Relaxed structures from a DFT study of NH2 adsorbed on a free monolayer of MoS2

They can include metastable forms and reference structures, such as a clean host or a free molecule. Learned potentials proposed many of the starting structures, and made any amorphous part.

A slab (H2Mo16NS32, net moment 1 μB), relaxed in r2SCAN+rVV10 with the first atom held:
51
Lattice="12.6927 0 0 -6.3464 10.9922 0 0 0 20" pbc="T T F"
S 1.587 0.916 5
S 4.768 0.911 4.968
S 7.926 0.912 5.002
S 11.102 0.911 4.995
S -0.007 3.661 4.997
S 3.166 3.655 4.998
S 6.342 3.656 5.006
S 9.513 3.66 4.999
S -1.592 6.408 4.999
S 1.584 6.409 4.992
S 4.757 6.406 4.997
S 7.931 6.407 5.001
S -3.17 9.158 5.006
S -0.011 9.157 5.002
S 3.168 9.156 4.997
S 6.347 9.157 4.998
Mo 3.194 1.818 6.545
Mo -0.012 1.833 6.553
Mo 6.33 1.815 6.566
Mo 9.522 1.829 6.554
Mo -1.593 4.576 6.553
Mo 1.573 4.584 6.551
Mo 4.751 4.576 6.553
Mo 7.935 4.578 6.56
Mo -3.176 7.317 6.559
Mo 0 7.314 6.553
Mo 3.169 7.323 6.551
Mo 6.343 7.324 6.554
Mo -4.761 10.074 6.555
Mo -1.583 10.095 6.561
Mo 1.583 10.069 6.553
Mo 4.757 10.072 6.552
S 1.576 0.913 8.112
S 4.775 0.913 8.097
S 7.944 0.907 8.111
S 11.104 0.909 8.11
S -0.007 3.663 8.107
S 3.162 3.666 8.11
S 6.341 3.67 8.114
S 9.519 3.659 8.112
S -1.588 6.405 8.111
S 1.586 6.409 8.112
S 4.754 6.408 8.108
S 7.928 6.41 8.113
S 0.003 9.144 8.112
S -3.184 9.15 8.117
S 3.17 9.154 8.107
S 6.343 9.158 8.108
N 5.082 0.888 9.823
H 5.4 1.817 10.097
H 4.2 0.686 10.29

A slab (H2Mo16NS32, net moment 1 μB), relaxed in r2SCAN+rVV10 with the first atom held:
51
Lattice="12.6927 0 0 -6.3464 10.9922 0 0 0 20" pbc="T T F"
S 1.587 0.916 5
S 4.761 0.917 5.004
S 7.93 0.918 5.002
S 11.107 0.92 4.995
S -0.002 3.667 4.999
S 3.177 3.667 5.001
S 6.353 3.668 5.009
S 9.512 3.668 5.005
S -1.591 6.415 5.005
S 1.586 6.414 4.998
S 4.763 6.418 5.002
S 7.944 6.413 4.97
S -3.174 9.158 5.009
S -0.003 9.163 5.002
S 3.169 9.164 5
S 6.343 9.157 5.001
Mo 6.37 7.32 6.548
Mo -0.001 1.833 6.554
Mo 3.173 1.834 6.557
Mo 6.347 1.827 6.562
Mo 9.523 1.824 6.556
Mo -1.587 4.579 6.556
Mo 1.587 4.582 6.555
Mo 4.761 4.584 6.558
Mo 7.94 4.605 6.564
Mo -3.186 7.317 6.569
Mo 0.006 7.332 6.557
Mo 3.164 7.335 6.556
Mo -4.765 10.078 6.556
Mo -1.582 10.081 6.563
Mo 1.584 10.078 6.556
Mo 4.75 10.087 6.554
S 1.584 0.919 8.111
S 4.758 0.92 8.116
S 7.935 0.915 8.114
S 11.109 0.919 8.114
S 0.001 3.665 8.11
S 3.173 3.668 8.111
S 6.339 3.66 8.12
S 9.526 3.655 8.115
S -1.572 6.41 8.114
S 1.588 6.412 8.113
S 4.753 6.415 8.114
S 7.951 6.415 8.099
S -3.175 9.172 8.117
S 0.003 9.162 8.115
S 3.17 9.165 8.11
S 6.339 9.168 8.112
N 8.248 6.38 9.825
H -4.149 7.313 10.11
H 7.368 6.153 10.286

A slab (H2Mo16NS32, net moment 1 μB), relaxed in r2SCAN+rVV10 with the first atom held:
51
Lattice="12.6927 0 0 -6.3464 10.9922 0 0 0 20" pbc="T T F"
S 1.587 0.916 5
S 4.761 0.921 4.998
S 7.937 0.923 5.001
S 11.107 0.919 5.003
S 0 3.668 4.999
S 3.177 3.669 4.998
S 6.351 3.672 5.004
S 9.518 3.67 5.008
S -1.586 6.421 4.999
S 1.59 6.415 4.994
S 4.767 6.423 5.005
S 7.931 6.406 4.969
S -3.17 9.16 5.001
S 0.004 9.167 4.999
S 3.175 9.166 5.001
S 6.346 9.156 5.009
Mo -3.19 7.318 6.546
Mo 0.002 1.836 6.556
Mo 3.174 1.836 6.554
Mo 6.347 1.83 6.557
Mo 9.522 1.829 6.562
Mo -1.582 4.588 6.555
Mo 1.588 4.585 6.553
Mo 4.759 4.587 6.556
Mo 7.931 4.602 6.568
Mo 0.013 7.335 6.553
Mo 3.164 7.336 6.556
Mo 6.368 7.313 6.564
Mo -4.757 10.078 6.557
Mo -1.577 10.084 6.556
Mo 1.589 10.082 6.556
Mo 4.754 10.084 6.561
S 1.589 0.919 8.11
S 4.759 0.92 8.112
S 7.933 0.918 8.114
S 11.111 0.92 8.116
S 0.004 3.67 8.109
S 3.174 3.668 8.109
S 6.337 3.659 8.114
S 9.531 3.664 8.115
S -1.576 6.419 8.111
S 1.588 6.413 8.114
S 4.748 6.417 8.114
S 7.931 6.4 8.097
S -3.168 9.17 8.114
S 0.005 9.165 8.109
S 3.17 9.164 8.113
S 6.346 9.174 8.119
N 7.785 6.156 9.823
H 8.437 5.42 10.094
H 8.049 7.025 10.284

A slab (H2Mo16NS32, net moment 1 μB), relaxed in r2SCAN+rVV10 with the first atom held:
51
Lattice="12.6927 0 0 -6.3464 10.9922 0 0 0 20" pbc="T T F"
S 1.587 0.916 5
S 4.762 0.918 4.999
S 7.935 0.915 5.004
S 11.106 0.917 5.001
S -0.001 3.665 5.001
S 3.176 3.665 5
S 6.348 3.664 5.003
S 9.521 3.664 5.004
S -1.585 6.411 5.004
S 1.588 6.413 5.001
S 4.76 6.412 5.004
S 7.934 6.411 5.003
S -3.173 9.158 4.999
S 0.003 9.159 5.002
S 3.173 9.159 5.001
S 6.347 9.158 5
Mo 0.001 1.832 6.556
Mo 3.174 1.833 6.555
Mo 6.347 1.832 6.558
Mo 9.521 1.832 6.559
Mo -1.585 4.58 6.559
Mo 1.588 4.581 6.554
Mo 4.761 4.58 6.558
Mo 7.934 4.58 6.559
Mo -3.172 7.328 6.558
Mo 0.003 7.326 6.559
Mo 3.173 7.328 6.56
Mo 6.347 7.328 6.558
Mo -4.759 10.076 6.555
Mo -1.587 10.077 6.552
Mo 1.59 10.075 6.559
Mo 4.761 10.076 6.553
S 1.587 0.916 8.11
S 4.759 0.915 8.111
S 7.934 0.915 8.115
S 11.108 0.914 8.112
S 0.003 3.664 8.112
S 3.173 3.664 8.111
S 6.347 3.664 8.114
S 9.521 3.664 8.115
S -1.585 6.412 8.115
S 1.588 6.408 8.114
S 4.76 6.412 8.115
S 7.934 6.413 8.114
S -3.172 9.162 8.111
S -0.001 9.161 8.105
S 3.178 9.162 8.113
S 6.347 9.161 8.111
N 1.082 8.599 10.675
H 1.13 9.608 10.864
H 0.141 8.348 11.001
